Relaxed structures from a DFT study of HfCl4 adsorbed on fluorinated wurtzite ZnO(0001), with 5.6 bridging F per nm²

They can include metastable forms and reference structures, such as a clean host or a free molecule. Learned potentials proposed many of the starting structures, and made any amorphous part.

A slab (Cl4F6H6HfO48Zn48), relaxed in r2SCAN+rVV10 with the first 54 atoms held:
113
Lattice="11.174 0 0 -5.587 9.677 0 0 0 32" pbc="T T F"
H 0.863 1.576 5
H 6.45 1.576 5
H 0.863 4.802 5
H 6.45 4.801 5
H 0.863 8.027 5
H 6.45 8.027 5
O 0.86 1.577 5.964
O 6.447 1.577 5.964
O 3.672 3.197 5.997
O 9.259 3.197 5.997
O 0.86 4.803 5.964
O 6.447 4.803 5.964
O -1.915 6.423 5.997
O 3.672 6.423 5.997
O 0.86 8.028 5.964
O 6.447 8.029 5.964
O -1.915 9.648 5.997
O 3.672 9.649 5.997
Zn 4.475 1.585 6.592
Zn 10.062 1.585 6.592
Zn 1.898 3.19 6.626
Zn 7.486 3.19 6.626
Zn -1.112 4.81 6.592
Zn 4.475 4.81 6.592
Zn -3.688 6.416 6.626
Zn 1.899 6.416 6.626
Zn -1.112 8.036 6.592
Zn 4.475 8.036 6.592
Zn -3.688 9.642 6.626
Zn 1.898 9.642 6.626
O 4.606 1.587 8.586
O 10.193 1.587 8.586
O 1.752 3.179 8.559
O 7.339 3.179 8.559
O -0.981 4.812 8.586
O 4.606 4.812 8.586
O 1.752 6.405 8.559
O 7.339 6.405 8.559
O -0.981 8.038 8.586
O 4.606 8.038 8.586
O -3.836 9.63 8.559
O 1.752 9.63 8.559
Zn 3.638 3.2 9.166
Zn 9.225 3.2 9.166
Zn -1.949 6.425 9.166
Zn 3.638 6.425 9.166
Zn -1.949 9.651 9.166
Zn 3.638 9.651 9.166
Zn 0.864 1.565 9.272
Zn 6.451 1.565 9.272
Zn 0.864 4.791 9.272
Zn 6.451 4.79 9.272
Zn 0.864 8.016 9.272
Zn 6.451 8.016 9.272
O 3.6 3.217 11.139
O 9.181 3.183 11.127
O -1.992 6.402 11.119
O -2 9.629 11.133
O 3.591 9.664 11.143
O 0.914 1.574 11.234
O 6.43 1.557 11.201
O 0.897 4.808 11.232
O 6.455 4.804 11.206
O 3.62 6.461 11.15
O 0.863 8.008 11.219
O 6.454 8.01 11.251
Zn 4.533 1.58 11.708
Zn 10.174 1.59 11.701
Zn -1.023 4.8 11.693
Zn 4.563 4.829 11.729
Zn -1.042 8.012 11.718
Zn 4.553 8.074 11.773
Zn 1.796 3.2 11.946
Zn 7.335 3.173 11.874
Zn 1.805 6.427 11.934
Zn 7.387 6.38 11.928
Zn -3.799 9.619 11.94
Zn 1.75 9.634 11.899
O -0.93 1.62 13.642
O 4.467 1.573 13.636
O -1.023 4.754 13.622
O -1.101 7.967 13.646
O 4.565 4.871 13.664
O 7.303 3.134 13.819
O 4.543 8.21 13.752
O 7.425 6.33 13.912
O 1.865 6.463 13.929
O 1.718 9.628 13.869
O 1.82 3.231 13.967
O -3.803 9.569 13.964
Zn 9.19 3.186 14.221
Zn 9.174 0.14 14.272
Zn 3.749 3.237 14.311
Zn 3.769 6.501 14.337
Zn -1.869 9.608 14.322
Zn -1.858 6.33 14.402
Zn 6.368 7.908 14.432
Zn 0.834 1.588 14.501
Zn 0.75 4.879 14.473
Zn 0.677 8.03 14.527
Zn 6.258 1.563 14.558
Zn 6.34 4.741 14.619
F 5.308 3.183 15.636
F -0.186 6.4 15.619
F 5.374 6.527 15.637
F -0.287 9.626 15.627
F 8.737 1.576 15.834
F -0.26 3.348 15.753
Cl 8.328 4.449 16.65
Cl 0.287 0.681 16.687
Hf -1.353 2.56 17.35
Cl 0.068 3.689 18.809
Cl 8.556 1.382 18.908

A slab (Cl4F6H6HfO48Zn48), relaxed in r2SCAN+rVV10 with the first 54 atoms held:
113
Lattice="11.174 0 0 -5.587 9.677 0 0 0 32" pbc="T T F"
H 0.863 1.576 5
H 6.45 1.576 5
H 0.863 4.802 5
H 6.45 4.801 5
H 0.863 8.027 5
H 6.45 8.027 5
O 0.86 1.577 5.964
O 6.447 1.577 5.964
O 3.672 3.197 5.997
O 9.259 3.197 5.997
O 0.86 4.803 5.964
O 6.447 4.803 5.964
O -1.915 6.423 5.997
O 3.672 6.423 5.997
O 0.86 8.028 5.964
O 6.447 8.029 5.964
O -1.915 9.648 5.997
O 3.672 9.649 5.997
Zn 4.475 1.585 6.592
Zn 10.062 1.585 6.592
Zn 1.898 3.19 6.626
Zn 7.486 3.19 6.626
Zn -1.112 4.81 6.592
Zn 4.475 4.81 6.592
Zn -3.688 6.416 6.626
Zn 1.899 6.416 6.626
Zn -1.112 8.036 6.592
Zn 4.475 8.036 6.592
Zn -3.688 9.642 6.626
Zn 1.898 9.642 6.626
O 4.606 1.587 8.586
O 10.193 1.587 8.586
O 1.752 3.179 8.559
O 7.339 3.179 8.559
O -0.981 4.812 8.586
O 4.606 4.812 8.586
O 1.752 6.405 8.559
O 7.339 6.405 8.559
O -0.981 8.038 8.586
O 4.606 8.038 8.586
O -3.836 9.63 8.559
O 1.752 9.63 8.559
Zn 3.638 3.2 9.166
Zn 9.225 3.2 9.166
Zn -1.949 6.425 9.166
Zn 3.638 6.425 9.166
Zn -1.949 9.651 9.166
Zn 3.638 9.651 9.166
Zn 0.864 1.565 9.272
Zn 6.451 1.565 9.272
Zn 0.864 4.791 9.272
Zn 6.451 4.79 9.272
Zn 0.864 8.016 9.272
Zn 6.451 8.016 9.272
O 3.59 3.187 11.139
O 9.175 3.171 11.138
O -1.977 6.394 11.127
O 3.61 6.442 11.127
O -1.997 9.649 11.139
O 3.588 9.665 11.138
O 0.904 1.575 11.237
O 6.432 1.575 11.212
O 0.891 4.82 11.234
O 6.455 4.79 11.215
O 0.867 8.036 11.214
O 6.478 8.007 11.234
Zn 10.169 1.58 11.731
Zn -1.025 4.778 11.703
Zn 4.547 4.808 11.696
Zn -1.04 8.029 11.696
Zn 4.562 8.059 11.702
Zn 4.548 1.58 11.769
Zn 1.788 3.203 11.941
Zn 7.342 3.17 11.923
Zn 7.388 6.376 11.91
Zn 1.801 6.451 11.91
Zn -3.799 9.624 11.941
Zn 1.755 9.657 11.923
O -1.013 4.71 13.646
O 4.495 4.841 13.622
O -1.092 7.993 13.622
O 4.574 8.124 13.645
O 4.502 1.579 13.706
O 10.244 1.579 13.674
O 7.325 3.168 13.892
O 7.439 6.309 13.905
O 1.853 6.522 13.904
O 1.737 9.663 13.892
O 1.772 3.275 13.961
O -3.815 9.556 13.961
Zn 9.201 0.024 14.264
Zn 9.202 3.133 14.265
Zn -1.832 6.345 14.301
Zn 3.755 6.489 14.301
Zn 3.701 3.22 14.355
Zn 0.774 4.936 14.406
Zn 6.361 7.896 14.406
Zn -1.886 9.614 14.355
Zn 0.842 1.577 14.532
Zn 6.262 4.762 14.535
Zn 0.674 8.069 14.535
Zn 6.287 1.577 14.722
F -0.207 6.352 15.587
F 5.379 6.483 15.588
F 5.26 3.288 15.655
F -0.328 9.546 15.655
F 10.185 0.119 15.983
F -0.989 3.031 15.985
Cl 1.421 1.576 16.808
Cl 7.709 1.574 16.878
Hf 10.109 1.574 17.493
Cl -0.988 3.323 19.033
Cl 4.6 9.5 19.032

A slab (Cl4F6H6HfO48Zn48), relaxed in r2SCAN+rVV10 with the first 54 atoms held:
113
Lattice="11.174 0 0 -5.587 9.677 0 0 0 32" pbc="T T F"
H 0.863 1.576 5
H 6.45 1.576 5
H 0.863 4.802 5
H 6.45 4.801 5
H 0.863 8.027 5
H 6.45 8.027 5
O 0.86 1.577 5.964
O 6.447 1.577 5.964
O 3.672 3.197 5.997
O 9.259 3.197 5.997
O 0.86 4.803 5.964
O 6.447 4.803 5.964
O -1.915 6.423 5.997
O 3.672 6.423 5.997
O 0.86 8.028 5.964
O 6.447 8.029 5.964
O -1.915 9.648 5.997
O 3.672 9.649 5.997
Zn 4.475 1.585 6.592
Zn 10.062 1.585 6.592
Zn 1.898 3.19 6.626
Zn 7.486 3.19 6.626
Zn -1.112 4.81 6.592
Zn 4.475 4.81 6.592
Zn -3.688 6.416 6.626
Zn 1.899 6.416 6.626
Zn -1.112 8.036 6.592
Zn 4.475 8.036 6.592
Zn -3.688 9.642 6.626
Zn 1.898 9.642 6.626
O 4.606 1.587 8.586
O 10.193 1.587 8.586
O 1.752 3.179 8.559
O 7.339 3.179 8.559
O -0.981 4.812 8.586
O 4.606 4.812 8.586
O 1.752 6.405 8.559
O 7.339 6.405 8.559
O -0.981 8.038 8.586
O 4.606 8.038 8.586
O -3.836 9.63 8.559
O 1.752 9.63 8.559
Zn 3.638 3.2 9.166
Zn 9.225 3.2 9.166
Zn -1.949 6.425 9.166
Zn 3.638 6.425 9.166
Zn -1.949 9.651 9.166
Zn 3.638 9.651 9.166
Zn 0.864 1.565 9.272
Zn 6.451 1.565 9.272
Zn 0.864 4.791 9.272
Zn 6.451 4.79 9.272
Zn 0.864 8.016 9.272
Zn 6.451 8.016 9.272
O 3.591 3.188 11.138
O 9.176 3.172 11.137
O -1.976 6.395 11.128
O 3.611 6.442 11.128
O -1.996 9.649 11.138
O 3.589 9.665 11.137
O 0.905 1.575 11.236
O 6.434 1.575 11.213
O 0.891 4.82 11.233
O 6.456 4.79 11.215
O 0.869 8.036 11.215
O 6.478 8.007 11.234
Zn 10.169 1.58 11.729
Zn -1.025 4.779 11.703
Zn 4.548 4.808 11.696
Zn -1.039 8.03 11.696
Zn 4.562 8.059 11.703
Zn 4.548 1.58 11.766
Zn 1.789 3.204 11.94
Zn 7.344 3.17 11.923
Zn 7.389 6.376 11.91
Zn 1.802 6.451 11.91
Zn -3.798 9.623 11.939
Zn 1.757 9.657 11.924
O -1.014 4.712 13.646
O 4.498 4.839 13.623
O -1.089 7.996 13.623
O 4.573 8.123 13.646
O 4.503 1.579 13.703
O 10.245 1.579 13.671
O 7.33 3.169 13.892
O 7.44 6.311 13.905
O 1.853 6.52 13.905
O 1.743 9.662 13.893
O 1.774 3.276 13.959
O -3.813 9.555 13.959
Zn 9.207 0.025 14.27
Zn 9.207 3.132 14.27
Zn -1.832 6.348 14.3
Zn 3.755 6.487 14.3
Zn 3.703 3.218 14.356
Zn 0.773 4.934 14.408
Zn 6.36 7.897 14.407
Zn -1.885 9.616 14.356
Zn 0.846 1.577 14.525
Zn 6.265 4.762 14.534
Zn 0.678 8.069 14.534
Zn 6.289 1.577 14.714
F -0.207 6.354 15.588
F 5.38 6.48 15.589
F 5.267 3.281 15.654
F -0.32 9.553 15.654
F 10.24 0.123 15.969
F -0.933 3.035 15.968
Cl 1.472 1.578 16.798
Cl 7.765 1.579 16.858
Hf 10.164 1.579 17.481
Cl -0.938 3.33 19.018
Cl 4.649 9.506 19.02
